Relaxed structures from a DFT study of the aqueous cleavage of the Si-O bond of SiF3-OSi(OH)3 (a cluster model of SiO2) by water (helped by NH4⁺); 3 further explicit waters

They can include metastable forms and fragments. Learned potentials proposed many of the starting structures.

The reactants' complex (3 F, 15 H, 1 N, 8 O and 2 Si atoms, charge +1, singlet), relaxed in B3LYP-D4 in a continuum of water:
29
pbc="F F F"
O -1.425 -3.429 0.148
Si -1.221 -1.825 -0.041
O -2.592 -1.135 -0.558
O 0.049 -1.522 -1.016
O -0.861 -1.306 1.473
Si -0.235 -0.666 2.765
F -1.205 0.326 3.529
F 0.072 -1.814 3.826
F 1.165 0.038 2.533
O 1.687 1.817 -0.319
N 2.666 -0.79 -0.081
O 0.19 0.789 -2.345
O -2.187 1.437 -1.187
O -0.619 1.758 1.076
H -1.621 -3.974 -0.628
H -2.566 -0.175 -0.814
H 0.063 -0.702 -1.585
H 2.149 2.668 -0.285
H 0.89 1.901 0.27
H 2.466 0.237 -0.092
H 2.947 -1.089 0.859
H 1.792 -1.276 -0.365
H 3.416 -1.011 -0.743
H 0.529 0.837 -3.252
H 0.84 1.263 -1.769
H -2.823 2.033 -1.611
H -1.418 1.351 -1.8
H -1.291 1.763 0.358
H -0.855 2.496 1.657

The products' complex (3 F, 15 H, 1 N, 8 O and 2 Si atoms, charge +1, singlet), relaxed in B3LYP-D4 in a continuum of water:
29
pbc="F F F"
O -0.131 1.472 1.468
Si 0.746 1.853 0.138
O -0.294 2.156 -1.088
O 1.541 3.244 0.469
O 1.796 0.665 -0.245
Si 0.826 -0.605 -3.294
F 1.621 0.729 -3.617
F 0.515 -1.267 -4.706
F 1.82 -1.604 -2.564
O 0.737 -0.402 3.229
N -2.653 0.383 0.825
O -0.493 -0.288 -2.469
O -1.254 -1.705 -0.498
O 1.072 -1.715 0.844
H 0.228 0.852 2.152
H -0.532 1.387 -1.645
H 2.012 3.699 -0.245
H 1.658 -2.487 0.852
H 1.531 -0.211 3.753
H -1.817 0.906 1.166
H -2.306 -0.468 0.332
H -3.188 0.968 0.174
H -3.252 0.116 1.612
H -0.833 -0.897 -1.713
H -0.424 -1.83 0.037
H -1.592 -2.591 -0.702
H 0.069 -0.693 3.871
H 1.609 -0.25 0.083
H 0.988 -1.415 1.78

An intermediate (3 F, 15 H, 1 N, 8 O and 2 Si atoms, charge +1, singlet), relaxed in B3LYP-D4 in a continuum of water:
29
pbc="F F F"
O -1.56 -0.451 1.575
Si -1.393 1.135 1.184
O -2.713 1.527 0.289
O -1.332 2.123 2.481
O -0.048 1.208 0.301
Si 1.569 1.546 0.326
F 2.058 2.956 -0.332
F 1.73 0.808 -1.23
F 1.464 2.304 1.858
O -0.475 -2.247 -0.193
N 2.38 -2.198 0.014
O -2.325 0.71 -2.372
O -0.198 -0.664 -2.194
O 2.685 0.446 0.896
H -2.345 -0.746 2.064
H -2.999 2.454 0.256
H -0.436 2.402 2.74
H -1.007 -3.051 -0.298
H -0.915 -1.702 0.505
H -2.579 0.997 -1.465
H 2.772 -2.317 -0.927
H 1.347 -2.33 -0.023
H 2.798 -2.893 0.641
H -1.069 -0.103 -2.283
H -3.072 0.184 -2.7
H -0.352 -1.344 -1.442
H 0.528 -0.059 -1.87
H 2.585 -1.233 0.361
H 2.899 0.537 1.837

An intermediate (3 F, 15 H, 1 N, 8 O and 2 Si atoms, charge +1, singlet), relaxed in B3LYP-D4 in a continuum of water:
29
pbc="F F F"
O 0.87 -1.746 -0.653
Si 0.339 -1.61 0.884
O 1.432 -0.804 1.812
O -0.015 -3.106 1.43
O -1.001 -0.734 1.038
Si -2.42 -0.009 0.704
F -3.133 -0.377 2.164
F -3.559 -0.851 -0.095
F -2.518 1.583 1.025
O 0.273 2.035 -0.859
N 0.85 1.995 1.916
O 2.236 0.329 -1.696
O -1.858 0.527 -0.985
O -1.141 -1.416 -2.57
H 1.414 -1.008 -1.037
H 2.357 -1.092 1.838
H 0.607 -3.831 1.267
H 0.252 2.869 -1.354
H 1.021 1.507 -1.234
H 1.603 2.627 2.209
H 0.019 2.175 2.49
H 1.151 1.007 2.036
H 0.626 2.148 0.907
H 2.385 0.26 -2.653
H 3.113 0.492 -1.311
H -1.656 -0.217 -1.642
H -1.06 1.147 -0.987
H -0.415 -1.751 -1.999
H -1.771 -2.15 -2.646

An intermediate (3 F, 15 H, 1 N, 8 O and 2 Si atoms, charge +1, singlet), relaxed in B3LYP-D4 in a continuum of water:
29
pbc="F F F"
O -0.033 -0.119 -2.534
Si -1.324 0.177 -1.583
O -2.554 0.917 -2.347
O -1.986 -1.131 -0.906
O -0.676 1.118 -0.359
Si 0.408 2.624 -0.447
F -0.175 2.839 -1.951
F 1.324 4.013 -0.555
F -0.466 3.22 0.783
O -1.423 0.559 1.914
N 2.124 -1.132 -0.537
O 1.697 1.64 -0.135
O -0.146 -2.567 0.393
O -0.223 -1.63 2.96
H -0.163 -0.567 -3.383
H -2.377 1.732 -2.841
H -1.373 -1.746 -0.417
H -0.76 -2.083 3.631
H -1.304 1.311 2.515
H 2.988 -1.421 -0.067
H 1.325 -1.71 -0.191
H 1.945 -0.121 -0.354
H 2.227 -1.273 -1.548
H 2.555 2.091 -0.084
H -0.182 -2.357 1.358
H -0.139 -3.534 0.324
H -0.953 -0.211 2.331
H -0.985 0.86 0.656
H 0.646 -1.498 3.373
